Relaxed point defects in SrIn2Te2Se2 (Cccm)

Each is one defect in a periodic cell, named by the atoms that it adds and removes. Nearby atoms may have rearranged, and its site needn't be the most stable one. Unless it was free, the lattice is the bulk crystal's, which may come from another functional.

W in place of one In atom (In15Se16Sr8Te16W, charge +3), loosely relaxed in r2SCAN+rVV10:
56
Lattice="-6.9838 0 11.3852 -6.9838 0 -11.3852 -6.9838 -11.4945 0" pbc="T T T"
Se -12.619 -8.642 -9.489
Se -8.703 -2.807 -9.405
Sr -10.28 -5.443 -8.476
Sr -6.993 -0.234 -8.461
Te -12.126 -6.49 -5.878
Te -12.295 -10.697 -5.822
In -10.368 -8.719 -5.8
In -14.063 -8.465 -5.769
Te -8.793 -4.969 -5.595
In -6.879 -2.993 -5.598
In -10.542 -2.708 -5.616
Te -8.628 -0.733 -5.637
Se -8.835 -8.648 -3.674
Se -12.293 -2.932 -3.685
Se -5.136 -2.775 -3.662
Se -15.616 -8.551 -3.646
Sr -13.9 -11.463 -2.92
Sr -10.63 -5.742 -2.948
Se -12.199 -8.584 -2.02
Se -8.711 -2.989 -2.022
Te -15.624 -10.788 -0.01
Te -8.557 -10.788 -0.006
In -17.597 -8.861 -0.004
In -10.63 -8.922 -0.004
W -7 -8.664 -0.01
In -13.921 -8.469 -0.003
Te -8.569 -6.659 -0.005
Te -15.952 -6.57 0.006
Te -12.081 -5.039 0.005
Te -5.08 -4.999 -0.007
In -7.056 -3.053 -0.005
In -13.994 -3.05 -0.007
In -10.342 -2.755 -0.004
In -3.433 -2.706 -0.014
Te -12.271 -0.761 -0.012
Te -5.37 -0.725 -0.011
Se -12.2 -8.585 2.012
Se -8.708 -2.974 2.014
Sr -13.898 -11.471 2.899
Sr -10.617 -5.752 2.95
Se -15.606 -8.533 3.638
Se -8.827 -8.629 3.663
Se -12.281 -2.935 3.675
Se -5.125 -2.771 3.655
Te -8.79 -4.966 5.595
In -6.879 -2.988 5.581
In -10.542 -2.707 5.617
Te -8.632 -0.729 5.62
Te -12.296 -10.699 5.792
In -10.369 -8.721 5.783
In -14.063 -8.467 5.767
Te -12.124 -6.491 5.883
Sr -7.001 -0.221 8.442
Sr -10.273 -5.459 8.473
Se -8.695 -2.817 9.385
Se -12.609 -8.632 9.475

W in place of one In atom (In15Se16Sr8Te16W, charge +1, atomic moments summing to 1.7 μB), loosely relaxed in r2SCAN+rVV10:
56
Lattice="-6.9838 0 11.3852 -6.9838 0 -11.3852 -6.9838 -11.4945 0" pbc="T T T"
Se -12.387 -8.616 -9.44
Se -8.722 -2.824 -9.387
Sr -10.385 -5.56 -8.506
Sr -6.994 -0.105 -8.524
Te -12.332 -10.711 -5.753
In -10.394 -8.746 -5.758
Te -12.121 -6.484 -5.756
In -14.068 -8.448 -5.713
In -6.888 -3.001 -5.654
Te -8.628 -0.74 -5.662
Te -8.815 -4.975 -5.641
In -10.556 -2.713 -5.625
Se -8.793 -8.641 -3.69
Se -12.276 -2.902 -3.669
Se -5.181 -2.821 -3.679
Se -15.69 -8.576 -3.649
Sr -13.937 -11.464 -2.871
Sr -10.479 -5.819 -2.863
Se -12.241 -8.656 -2.026
Se -8.726 -2.967 -2.026
Te -15.669 -10.763 -0.012
Te -8.491 -10.643 -0.008
In -17.56 -8.759 -0.009
In -10.593 -8.817 -0.001
In -13.918 -8.5 -0.01
W -6.842 -8.518 -0.011
Te -8.712 -6.623 -0.003
Te -15.857 -6.513 -0.001
Te -12.117 -5.077 -0.008
Te -5.098 -5.006 -0.007
In -14.02 -3.062 -0.004
In -7.077 -3.076 -0.001
In -10.379 -2.808 -0.007
In -3.421 -2.706 -0.011
Te -12.288 -0.812 -0.005
Te -5.383 -0.765 -0.002
Se -12.249 -8.651 2.016
Se -8.731 -2.963 2.018
Sr -13.942 -11.448 2.859
Sr -10.48 -5.809 2.854
Se -15.68 -8.568 3.642
Se -8.781 -8.632 3.682
Se -12.263 -2.892 3.658
Se -5.169 -2.811 3.671
Te -8.817 -4.972 5.634
In -6.889 -2.999 5.634
In -10.557 -2.71 5.627
Te -12.333 -10.713 5.741
In -10.394 -8.748 5.74
In -14.069 -8.45 5.715
Te -12.121 -6.486 5.746
Te -8.63 -0.738 5.654
Sr -10.386 -5.577 8.497
Sr -6.993 -0.111 8.514
Se -12.384 -8.609 9.418
Se -8.716 -2.832 9.373

W in place of one In atom (In15Se16Sr8Te16W, charge -1), loosely relaxed in r2SCAN+rVV10:
56
Lattice="-6.9838 0 11.3852 -6.9838 0 -11.3852 -6.9838 -11.4945 0" pbc="T T T"
Se -8.651 -2.853 -9.36
Se -12.701 -8.138 -9.081
Sr -10.435 -5.784 -8.519
Sr -6.968 -0.025 -8.549
In -10.474 -8.724 -5.763
Te -12.396 -10.698 -5.745
Te -8.86 -4.964 -5.673
In -6.917 -2.995 -5.693
In -10.582 -2.697 -5.651
Te -8.65 -0.728 -5.664
In -14.118 -8.417 -5.642
Te -12.172 -6.438 -5.605
Se -8.841 -8.654 -3.746
Se -5.238 -2.851 -3.682
Se -12.273 -2.838 -3.667
Se -15.788 -8.595 -3.617
Sr -10.325 -5.919 -2.78
Sr -6.905 -0.038 -2.829
Se -12.251 -8.77 -2.045
Se -8.675 -3.033 -2.023
Te -15.537 -10.897 -0.006
Te -8.123 -10.366 -0.007
In -17.709 -9.055 -0.017
In -10.542 -8.898 0.004
In -13.906 -8.58 -0.006
W -6.404 -8.325 0
Te -8.625 -6.752 0.01
Te -15.854 -6.638 -0.002
Te -12.072 -5.178 -0.006
Te -5.022 -5.058 0.012
In -13.979 -3.161 0.007
In -7.023 -3.156 0.013
In -10.343 -2.898 -0.003
In -3.337 -2.761 0.011
Te -12.232 -0.889 0.001
Te -5.313 -0.844 0.005
Se -12.263 -8.762 2.045
Se -8.69 -3.024 2.03
Sr -10.346 -5.911 2.784
Sr -6.91 -0.021 2.829
Se -15.77 -8.586 3.623
Se -12.258 -2.834 3.66
Se -5.223 -2.831 3.678
Se -8.828 -8.643 3.751
Te -12.171 -6.437 5.61
In -14.116 -8.415 5.664
Te -8.854 -4.967 5.671
In -6.918 -2.992 5.672
In -10.582 -2.705 5.659
Te -8.655 -0.728 5.663
Te -12.399 -10.698 5.753
In -10.475 -8.724 5.755
Sr -10.442 -5.774 8.522
Sr -6.979 -0.059 8.548
Se -12.708 -8.079 9.084
Se -8.657 -2.86 9.374

W in place of one In atom (In15Se16Sr8Te16W, atomic moments summing to 2.4 μB), loosely relaxed in r2SCAN+rVV10:
56
Lattice="-6.9838 0 11.3852 -6.9838 0 -11.3852 -6.9838 -11.4945 0" pbc="T T T"
Se -12.383 -8.683 -9.492
Se -8.675 -2.86 -9.362
Sr -6.981 -0.054 -8.562
Sr -10.352 -5.61 -8.528
Te -12.328 -10.692 -5.758
Te -12.114 -6.46 -5.75
In -10.388 -8.727 -5.746
In -14.059 -8.429 -5.707
In -6.878 -2.985 -5.662
Te -8.609 -0.719 -5.667
Te -8.814 -4.952 -5.644
In -10.547 -2.684 -5.629
Se -8.784 -8.618 -3.68
Se -12.254 -2.868 -3.659
Se -5.183 -2.811 -3.67
Se -15.682 -8.562 -3.644
Sr -13.879 -11.483 -2.859
Sr -10.457 -5.816 -2.838
Se -12.281 -8.644 -2.05
Se -8.693 -2.971 -2.019
Te -15.516 -10.847 -0.002
Te -8.6 -10.688 0.005
In -17.502 -8.877 0.001
In -10.67 -8.86 0.011
W -6.95 -8.565 0.014
In -13.925 -8.499 -0.006
Te -8.818 -6.657 0.013
Te -15.825 -6.516 0.003
Te -12.119 -5.062 -0.007
Te -5.093 -5.043 0.008
In -7.048 -3.086 0.019
In -14.001 -3.046 -0.008
In -10.363 -2.801 -0.005
In -3.392 -2.747 0.015
Te -12.264 -0.791 -0.002
Te -5.338 -0.792 0.013
Se -8.718 -2.963 2.032
Se -12.298 -8.632 2.057
Sr -10.481 -5.798 2.848
Sr -13.891 -11.46 2.865
Se -15.676 -8.552 3.655
Se -8.775 -8.605 3.689
Se -12.241 -2.862 3.663
Se -5.17 -2.803 3.678
Te -8.815 -4.95 5.648
In -10.546 -2.682 5.645
In -10.386 -8.724 5.748
In -14.059 -8.429 5.724
In -6.877 -2.984 5.658
Te -8.608 -0.718 5.674
Te -12.325 -10.691 5.763
Te -12.117 -6.457 5.768
Sr -10.353 -5.603 8.538
Sr -6.982 -0.044 8.567
Se -8.696 -2.85 9.37
Se -12.396 -8.671 9.51

W in place of one In atom (In15Se16Sr8Te16W, charge +2, atomic moments summing to 0.9 μB), loosely relaxed in r2SCAN+rVV10:
56
Lattice="-6.9838 0 11.3852 -6.9838 0 -11.3852 -6.9838 -11.4945 0" pbc="T T T"
Se -12.524 -8.666 -9.46
Se -8.728 -2.813 -9.406
Sr -10.31 -5.459 -8.497
Sr -7.018 -0.206 -8.499
Te -12.324 -10.695 -5.818
In -10.388 -8.726 -5.795
In -14.073 -8.444 -5.759
Te -12.127 -6.476 -5.847
Te -8.808 -4.96 -5.615
In -6.888 -2.987 -5.617
In -10.554 -2.699 -5.616
Te -8.634 -0.725 -5.64
Se -8.835 -8.641 -3.688
Se -15.652 -8.543 -3.655
Se -12.301 -2.926 -3.686
Se -5.152 -2.773 -3.677
Sr -13.904 -11.435 -2.903
Sr -10.565 -5.789 -2.91
Se -12.26 -8.629 -2.034
Se -8.739 -3.012 -2.03
Te -15.683 -10.783 -0.015
Te -8.573 -10.709 -0.01
In -17.583 -8.787 -0.008
In -10.638 -8.816 -0.005
W -6.897 -8.672 -0.012
In -13.948 -8.508 -0.015
Te -8.623 -6.715 -0.011
Te -15.903 -6.536 -0.003
Te -12.123 -5.089 -0.014
Te -5.091 -5.011 -0.014
In -14.02 -3.072 -0.013
In -7.087 -3.088 -0.006
In -10.382 -2.815 -0.016
In -3.451 -2.7 -0.019
Te -12.298 -0.811 -0.014
Te -5.414 -0.756 -0.008
Se -12.269 -8.62 2.015
Se -8.748 -3.011 2.007
Sr -13.903 -11.416 2.881
Sr -10.56 -5.786 2.891
Se -15.64 -8.536 3.637
Se -8.826 -8.629 3.668
Se -12.288 -2.919 3.664
Se -5.142 -2.766 3.657
Te -8.809 -4.959 5.595
In -6.89 -2.984 5.586
In -10.552 -2.697 5.604
Te -8.634 -0.721 5.615
In -14.073 -8.446 5.749
Te -12.321 -10.695 5.794
In -10.389 -8.722 5.766
Te -12.129 -6.475 5.832
Sr -10.304 -5.478 8.477
Sr -7.023 -0.199 8.476
Se -12.52 -8.656 9.44
Se -8.722 -2.821 9.375

W in place of one In atom (In15Se16Sr8Te16W, charge +3), loosely relaxed in HSE06:
56
Lattice="-6.9838 0 11.3852 -6.9838 0 -11.3852 -6.9838 -11.4945 0" pbc="T T T"
Se -12.642 -8.628 -9.509
Se -8.699 -2.809 -9.431
Sr -10.279 -5.434 -8.473
Sr -6.994 -0.248 -8.458
Te -12.114 -6.488 -5.873
Te -12.316 -10.693 -5.818
In -10.375 -8.731 -5.798
In -14.059 -8.447 -5.769
Te -8.808 -4.964 -5.599
In -6.883 -3.008 -5.6
In -10.537 -2.697 -5.617
Te -8.612 -0.739 -5.637
Se -15.619 -8.556 -3.669
Se -8.834 -8.64 -3.692
Se -12.292 -2.931 -3.706
Se -5.141 -2.776 -3.684
Sr -10.632 -5.736 -2.962
Sr -13.897 -11.468 -2.919
Se -12.192 -8.588 -1.992
Se -8.714 -2.988 -2.004
Te -15.628 -10.775 -0.012
Te -8.517 -10.776 -0.009
In -17.609 -8.864 -0.005
In -10.611 -8.941 -0.003
W -7.005 -8.667 -0.008
In -13.924 -8.462 -0.003
Te -8.518 -6.671 -0.008
Te -15.977 -6.587 0.006
Te -12.058 -5.043 0.002
Te -5.071 -4.998 -0.005
In -13.979 -3.062 -0.007
In -7.056 -3.068 -0.005
In -10.35 -2.743 -0.005
In -3.44 -2.7 -0.013
Te -12.283 -0.76 -0.01
Te -5.391 -0.731 -0.01
Se -12.192 -8.587 1.986
Se -8.714 -2.979 1.994
Sr -13.895 -11.467 2.9
Sr -10.623 -5.742 2.964
Se -8.826 -8.621 3.682
Se -15.609 -8.535 3.66
Se -12.278 -2.93 3.697
Se -5.127 -2.77 3.675
Te -8.803 -4.962 5.597
In -6.882 -3.003 5.58
In -10.537 -2.697 5.622
Te -8.613 -0.737 5.618
Te -12.317 -10.695 5.793
In -10.377 -8.733 5.778
In -14.06 -8.45 5.768
Te -12.113 -6.49 5.876
Sr -7.001 -0.239 8.439
Sr -10.272 -5.449 8.47
Se -8.692 -2.817 9.413
Se -12.637 -8.617 9.495

W in place of one In atom (In15Se16Sr8Te16W, charge +2, atomic moments summing to 0.9 μB), loosely relaxed in HSE06:
56
Lattice="-6.9838 0 11.3852 -6.9838 0 -11.3852 -6.9838 -11.4945 0" pbc="T T T"
Se -12.534 -8.659 -9.481
Se -8.725 -2.816 -9.427
Sr -10.309 -5.454 -8.494
Sr -7.019 -0.212 -8.496
Te -12.344 -10.69 -5.808
In -10.394 -8.74 -5.794
In -14.072 -8.431 -5.758
Te -12.115 -6.483 -5.84
Te -8.825 -4.957 -5.618
In -6.891 -3.004 -5.62
In -10.551 -2.689 -5.616
Te -8.618 -0.737 -5.642
Se -8.837 -8.637 -3.705
Se -15.654 -8.545 -3.674
Se -12.301 -2.925 -3.705
Se -5.155 -2.776 -3.696
Sr -13.908 -11.442 -2.9
Sr -10.566 -5.787 -2.916
Se -12.253 -8.632 -2.011
Se -8.741 -2.999 -2.013
Te -15.675 -10.771 -0.016
Te -8.536 -10.674 -0.012
In -17.589 -8.798 -0.008
In -10.623 -8.819 -0.007
W -6.89 -8.663 -0.012
In -13.947 -8.492 -0.014
Te -8.602 -6.741 -0.009
Te -15.928 -6.55 -0.004
Te -12.106 -5.084 -0.011
Te -5.083 -5.009 -0.012
In -14.009 -3.083 -0.012
In -7.089 -3.105 -0.006
In -10.387 -2.795 -0.015
In -3.455 -2.695 -0.016
Te -12.312 -0.808 -0.012
Te -5.434 -0.77 -0.007
Se -12.26 -8.623 1.991
Se -8.75 -3 1.991
Sr -13.907 -11.419 2.876
Sr -10.563 -5.78 2.896
Se -8.825 -8.623 3.686
Se -15.641 -8.535 3.656
Se -12.286 -2.916 3.682
Se -5.142 -2.766 3.675
Te -8.823 -4.953 5.595
In -6.891 -3 5.585
In -10.55 -2.687 5.608
Te -8.618 -0.734 5.614
Te -12.344 -10.691 5.784
In -10.395 -8.738 5.763
In -14.072 -8.432 5.751
Te -12.116 -6.483 5.822
Sr -10.303 -5.473 8.473
Sr -7.024 -0.21 8.473
Se -8.721 -2.823 9.399
Se -12.532 -8.652 9.459

W in place of one In atom (In15Se16Sr8Te16W, charge +1, atomic moments summing to 1.8 μB), loosely relaxed in HSE06:
56
Lattice="-6.9838 0 11.3852 -6.9838 0 -11.3852 -6.9838 -11.4945 0" pbc="T T T"
Se -12.397 -8.623 -9.455
Se -8.724 -2.832 -9.407
Sr -10.386 -5.56 -8.507
Sr -6.995 -0.111 -8.52
In -10.397 -8.758 -5.755
Te -12.106 -6.489 -5.752
Te -12.349 -10.704 -5.75
In -14.063 -8.435 -5.712
In -6.894 -3.015 -5.659
Te -8.614 -0.747 -5.661
Te -8.831 -4.971 -5.648
In -10.552 -2.701 -5.63
Se -15.692 -8.577 -3.671
Se -8.787 -8.64 -3.706
Se -12.272 -2.903 -3.69
Se -5.188 -2.824 -3.698
Sr -13.938 -11.468 -2.872
Sr -10.476 -5.815 -2.86
Se -12.236 -8.654 -2.01
Se -8.726 -2.956 -2.007
Te -15.648 -10.748 -0.009
Te -8.464 -10.595 -0.006
In -17.569 -8.778 -0.008
In -10.591 -8.827 -0.002
In -13.913 -8.483 -0.009
W -6.835 -8.499 -0.011
Te -8.717 -6.664 -0.003
Te -15.878 -6.531 -0.001
Te -12.105 -5.062 -0.005
Te -5.088 -5.009 -0.005
In -14.019 -3.072 -0.004
In -7.073 -3.089 -0.001
In -10.384 -2.786 -0.007
In -3.428 -2.699 -0.009
Te -12.308 -0.811 -0.003
Te -5.405 -0.773 -0.002
Se -12.243 -8.649 1.999
Se -8.733 -2.953 1.998
Sr -13.941 -11.449 2.86
Sr -10.476 -5.803 2.853
Se -15.679 -8.566 3.663
Se -8.774 -8.629 3.697
Se -12.256 -2.891 3.68
Se -5.173 -2.812 3.689
Te -8.831 -4.97 5.638
In -6.894 -3.013 5.635
In -10.551 -2.7 5.635
Te -12.347 -10.709 5.738
In -10.397 -8.76 5.733
In -14.062 -8.438 5.716
Te -12.106 -6.49 5.742
Te -8.614 -0.745 5.651
Sr -10.387 -5.579 8.497
Sr -6.995 -0.119 8.51
Se -12.393 -8.616 9.434
Se -8.719 -2.838 9.393

W in place of one In atom (In15Se16Sr8Te16W, atomic moments summing to 2.6 μB), relaxed in HSE06:
56
Lattice="-6.9838 0 11.3852 -6.9838 0 -11.3852 -6.9838 -11.4945 0" pbc="T T T"
Se -12.28 -8.693 -9.512
Se -8.707 -2.86 -9.38
Sr -6.973 -0.021 -8.567
Sr -10.378 -5.652 -8.524
Te -12.346 -10.682 -5.746
In -10.389 -8.747 -5.744
In -14.062 -8.415 -5.707
Te -12.099 -6.479 -5.728
Te -8.831 -4.943 -5.651
In -6.878 -3.002 -5.672
Te -8.594 -0.734 -5.673
In -10.545 -2.674 -5.637
Se -15.687 -8.569 -3.665
Se -8.784 -8.613 -3.693
Se -12.245 -2.866 -3.675
Se -5.193 -2.82 -3.688
Sr -13.891 -11.484 -2.857
Sr -10.461 -5.812 -2.831
Se -12.275 -8.661 -2.029
Se -8.711 -2.954 -2
Te -15.535 -10.809 -0.001
Te -8.571 -10.626 0.004
In -17.488 -8.869 -0.001
In -10.654 -8.852 0.01
In -13.912 -8.486 -0.003
W -6.912 -8.506 0.011
Te -8.87 -6.671 0.012
Te -15.845 -6.541 0.004
Te -12.118 -5.028 -0.002
Te -5.09 -5.039 0.007
In -14.02 -3.052 -0.001
In -7.057 -3.104 0.011
In -10.38 -2.779 -0.003
In -3.401 -2.748 0.008
Te -12.302 -0.8 0
Te -5.357 -0.819 0.01
Se -12.288 -8.652 2.037
Se -8.726 -2.949 2.008
Sr -10.476 -5.794 2.842
Sr -13.895 -11.463 2.865
Se -15.675 -8.561 3.676
Se -8.77 -8.598 3.702
Se -12.227 -2.858 3.681
Se -5.178 -2.812 3.695
In -10.388 -8.744 5.742
In -14.062 -8.416 5.73
Te -12.101 -6.477 5.747
Te -8.833 -4.942 5.661
In -6.878 -3.002 5.664
In -10.543 -2.673 5.659
Te -8.592 -0.732 5.68
Te -12.344 -10.681 5.754
Sr -10.38 -5.654 8.535
Sr -6.978 -0.02 8.572
Se -8.714 -2.859 9.387
Se -12.291 -8.685 9.523

W in place of one In atom (In15Se16Sr8Te16W, charge -1), relaxed in HSE06:
56
Lattice="-6.9838 0 11.3852 -6.9838 0 -11.3852 -6.9838 -11.4945 0" pbc="T T T"
Se -8.647 -2.857 -9.38
Se -12.737 -8.097 -9.106
Sr -6.971 -0.026 -8.552
Sr -10.446 -5.791 -8.523
In -10.476 -8.737 -5.767
Te -12.414 -10.687 -5.746
In -14.118 -8.404 -5.656
Te -8.877 -4.96 -5.673
In -6.922 -3.014 -5.694
In -10.583 -2.688 -5.65
Te -8.632 -0.746 -5.666
Te -12.158 -6.452 -5.611
Se -8.846 -8.662 -3.758
Se -5.242 -2.851 -3.7
Se -12.278 -2.836 -3.684
Se -15.782 -8.593 -3.639
Sr -10.308 -5.932 -2.775
Sr -6.905 -0.038 -2.828
Se -12.226 -8.768 -2.011
Se -8.669 -3.027 -2.009
Te -15.524 -10.868 -0.007
Te -8.112 -10.364 -0.007
In -17.739 -9.072 -0.015
In -10.509 -8.887 0.005
In -13.9 -8.558 -0.006
W -6.421 -8.333 -0.001
Te -15.879 -6.657 -0.003
Te -8.614 -6.749 0.011
Te -12.028 -5.161 -0.005
Te -5.015 -5.054 0.008
In -13.972 -3.178 0.006
In -7.021 -3.168 0.011
In -10.335 -2.871 -0.003
In -3.34 -2.756 0.009
Te -12.253 -0.898 0.001
Te -5.335 -0.862 0.005
Se -12.238 -8.761 2.012
Se -8.683 -3.02 2.016
Sr -10.328 -5.921 2.782
Sr -6.911 -0.018 2.828
Se -15.763 -8.585 3.644
Se -12.26 -2.831 3.679
Se -5.227 -2.833 3.696
Se -8.832 -8.65 3.762
Te -12.158 -6.453 5.617
In -14.117 -8.404 5.679
Te -8.872 -4.962 5.673
In -6.922 -3.011 5.673
In -10.582 -2.695 5.661
Te -8.636 -0.746 5.668
Te -12.415 -10.689 5.752
In -10.477 -8.739 5.757
Sr -10.453 -5.782 8.524
Sr -6.982 -0.061 8.55
Se -12.745 -8.038 9.109
Se -8.65 -2.864 9.392

Zr in place of one Sr atom (In16Se16Sr7Te16Zr, charge +2), loosely relaxed in r2SCAN+rVV10:
56
Lattice="-6.9838 0 11.3852 -6.9838 0 -11.3852 -6.9838 -11.4945 0" pbc="T T T"
Se -8.713 -2.861 -9.348
Se -12.326 -9.118 -9.244
Zr -13.62 -11.464 -8.53
Sr -10.306 -5.52 -8.518
Te -8.58 -0.562 -6.06
Te -12.398 -10.626 -5.875
In -10.365 -8.678 -5.839
Te -12.073 -6.384 -5.758
In -10.543 -2.58 -5.778
In -14.052 -8.276 -5.7
Te -8.784 -4.84 -5.656
In -6.917 -2.838 -5.732
Se -8.817 -8.596 -3.718
Se -15.677 -8.532 -3.677
Se -12.176 -2.765 -3.72
Se -5.265 -2.695 -3.736
Sr -13.989 -11.451 -2.925
Sr -10.453 -5.75 -2.845
Se -12.166 -8.731 -1.973
Se -8.824 -2.894 -1.974
Te -5.361 -0.827 -0.079
Te -15.563 -10.882 0.018
In -17.563 -9.011 0.03
In -6.925 -8.662 0.03
In -13.883 -8.555 0.012
Te -15.926 -6.678 0.04
Te -8.786 -6.656 -0.04
Te -5.127 -5.07 0.003
In -14.07 -3.232 0.033
In -7.077 -3.091 -0.018
In -3.411 -2.77 -0.013
In -10.548 -8.912 0.097
Te -12.071 -5.107 0.071
In -10.38 -2.806 0.143
Te -12.427 -0.872 0.212
Te -8.59 -10.934 0.381
Se -12.239 -8.67 2.064
Se -8.666 -2.999 2.074
Sr -10.28 -5.967 2.821
Sr -13.823 -11.478 2.851
Se -12.332 -2.351 3.542
Se -15.627 -8.487 3.622
Se -5.24 -2.801 3.627
Se -8.674 -8.65 3.656
Te -8.917 -4.818 5.647
In -10.578 -2.496 5.648
In -10.379 -8.729 5.697
In -14.045 -8.407 5.718
Te -12.097 -6.427 5.679
In -6.894 -2.921 5.667
Te -8.591 -0.61 5.677
Te -12.326 -10.672 5.779
Sr -10.402 -5.734 8.534
Sr -7.01 -0.055 8.623
Se -12.257 -8.824 9.424
Se -8.689 -2.962 9.376

Zr in place of one Sr atom (In16Se16Sr7Te16Zr, atomic moments summing to 1.3 μB), loosely relaxed in r2SCAN+rVV10:
56
Lattice="-6.9838 0 11.3852 -6.9838 0 -11.3852 -6.9838 -11.4945 0" pbc="T T T"
Se -12.386 -8.597 -9.381
Se -8.922 -2.975 -9.339
Sr -10.453 -5.667 -8.57
Zr -13.992 -10.673 -8.532
Te -8.449 -0.681 -6.151
Te -12.311 -10.746 -5.986
In -6.83 -3.024 -5.873
In -10.334 -8.785 -5.788
In -10.5 -2.591 -5.828
Te -12.038 -6.491 -5.708
Te -8.816 -4.933 -5.701
In -13.982 -8.421 -5.606
Se -15.66 -8.747 -3.655
Se -8.758 -8.648 -3.685
Se -5.289 -2.875 -3.725
Se -12.103 -2.797 -3.705
Sr -6.999 -0.064 -3.001
Sr -10.491 -5.633 -2.854
Se -12.21 -8.628 -2.024
Se -8.853 -2.785 -2.002
Te -15.572 -10.81 -0.052
In -6.973 -8.375 -0.12
Te -5.225 -5.03 -0.058
In -7.118 -3.01 -0.053
Te -5.367 -0.761 -0.082
In -17.596 -8.93 0.002
In -13.924 -8.489 -0.043
Te -15.923 -6.584 -0.026
Te -8.933 -6.454 -0.009
Te -12.141 -4.922 0.006
In -3.474 -2.77 -0.042
In -10.62 -8.76 0.069
In -10.452 -2.582 0.128
In -14.127 -3.023 0.169
Te -8.629 -10.71 0.269
Te -12.507 -0.677 0.431
Se -12.321 -8.579 2.038
Se -8.679 -2.873 2.045
Sr -6.981 -0.036 2.842
Sr -10.51 -5.671 2.868
Se -15.609 -8.591 3.639
Se -12.019 -2.978 3.648
Se -5.29 -2.882 3.64
Se -8.612 -8.586 3.665
Te -12.339 -10.805 5.731
In -10.343 -8.898 5.696
In -14.019 -8.505 5.727
Te -12.033 -6.583 5.72
In -6.855 -3.019 5.736
In -10.488 -2.791 5.738
Te -8.737 -5.051 5.752
Te -8.604 -0.771 5.77
Sr -10.484 -5.715 8.54
Sr -6.976 -0.04 8.68
Se -12.249 -8.728 9.33
Se -8.68 -2.853 9.412

Zr in place of one Sr atom (In16Se16Sr7Te16Zr, charge -2, atomic moments summing to 1.3 μB), loosely relaxed in r2SCAN+rVV10:
56
Lattice="-6.9838 0 11.3852 -6.9838 0 -11.3852 -6.9838 -11.4945 0" pbc="T T T"
Se -12.478 -8.496 -9.311
Se -8.942 -3.03 -9.333
Sr -10.486 -5.709 -8.577
Zr -14.012 -10.572 -8.526
Te -8.468 -0.597 -6.234
Te -12.368 -10.706 -5.968
In -6.854 -2.959 -5.941
In -10.519 -2.543 -5.869
In -10.357 -8.797 -5.717
Te -8.812 -4.907 -5.748
Te -12.001 -6.443 -5.647
In -14.013 -8.331 -5.548
Se -8.712 -8.649 -3.666
Se -5.38 -2.859 -3.741
Se -12.097 -2.761 -3.682
Se -15.76 -8.802 -3.649
Sr -6.978 -0.084 -3.008
Sr -10.451 -5.454 -2.853
Se -12.268 -8.637 -2.057
Se -8.746 -2.781 -2.081
Te -15.482 -10.928 -0.065
In -6.968 -8.302 -0.149
Te -8.963 -6.396 -0.058
Te -5.152 -5.087 -0.13
In -7.07 -3.079 -0.106
In -3.404 -2.806 -0.106
Te -5.325 -0.812 -0.096
In -10.633 -8.754 0.011
In -13.941 -8.535 -0.037
Te -15.94 -6.652 -0.003
Te -12.091 -4.837 0.018
In -17.64 -9.113 0.117
In -10.376 -2.382 0.112
Te -8.621 -10.665 0.287
In -14.049 -2.917 0.264
Te -12.541 -0.487 0.588
Se -12.313 -8.595 2.02
Se -8.575 -2.944 2.032
Sr -10.477 -5.648 2.842
Sr -6.98 -0.154 2.819
Se -15.681 -8.633 3.641
Se -11.974 -2.965 3.645
Se -8.591 -8.464 3.668
Se -5.36 -2.952 3.653
In -10.374 -8.961 5.602
Te -12.41 -10.848 5.704
In -14.045 -8.522 5.683
Te -12.075 -6.595 5.659
Te -8.784 -5.075 5.831
In -6.871 -3.066 5.797
In -10.523 -2.795 5.805
Te -8.603 -0.797 5.789
Sr -10.501 -6.123 8.538
Sr -6.985 -0.012 8.723
Se -12.233 -8.781 9.314
Se -8.533 -2.804 9.441

Zr in place of one Sr atom (In16Se16Sr7Te16Zr, charge -4), loosely relaxed in r2SCAN+rVV10:
56
Lattice="-6.9838 0 11.3852 -6.9838 0 -11.3852 -6.9838 -11.4945 0" pbc="T T T"
Se -9.003 -3.002 -9.391
Se -12.446 -8.818 -9.232
Sr -10.396 -5.634 -8.524
Zr -13.928 -10.998 -8.444
Te -8.628 -0.459 -6.025
Te -12.47 -10.56 -5.85
In -6.885 -2.738 -5.775
In -10.567 -2.533 -5.781
In -10.331 -8.793 -5.706
Te -11.832 -6.377 -5.669
Te -8.724 -4.835 -5.687
In -14.049 -8.084 -5.525
Se -5.125 -2.709 -3.885
Se -15.759 -8.721 -3.561
Se -8.674 -8.642 -3.637
Se -12.226 -2.815 -3.643
Sr -6.884 -0.071 -2.983
Sr -10.451 -5.518 -2.83
Se -12.236 -8.693 -2.022
Se -8.801 -2.864 -2.04
In -6.88 -8.347 -0.088
Te -9.006 -6.529 -0.053
Te -5.212 -5.254 -0.062
In -7.087 -3.174 -0.064
In -3.481 -2.933 -0.145
Te -5.358 -0.888 -0.083
Te -15.387 -10.972 -0.048
In -13.923 -8.54 -0.005
In -17.675 -9.31 0.064
In -10.603 -8.933 0.06
Te -16.02 -6.76 0.052
In -10.433 -2.589 0.082
Te -12.065 -4.997 0.165
In -14.07 -3.033 0.196
Te -12.438 -0.572 0.191
Te -8.52 -10.789 0.324
Se -8.681 -2.994 2.045
Se -12.297 -8.706 2.057
Sr -10.193 -5.839 2.931
Sr -6.959 -0.135 2.88
Se -12.864 -1.954 3.313
Se -8.603 -8.672 3.673
Se -15.617 -8.627 3.665
Se -5.365 -2.932 3.659
In -10.623 -2.962 4.981
Te -12.377 -10.789 5.714
In -10.318 -8.945 5.712
In -14.005 -8.463 5.718
Te -12.013 -6.541 5.673
Te -8.669 -0.858 5.716
Te -8.565 -5.325 5.832
In -6.954 -3.096 5.764
Sr -10.396 -5.875 8.534
Sr -7.029 -0.02 8.6
Se -12.202 -8.78 9.278
Se -8.641 -3.013 9.385
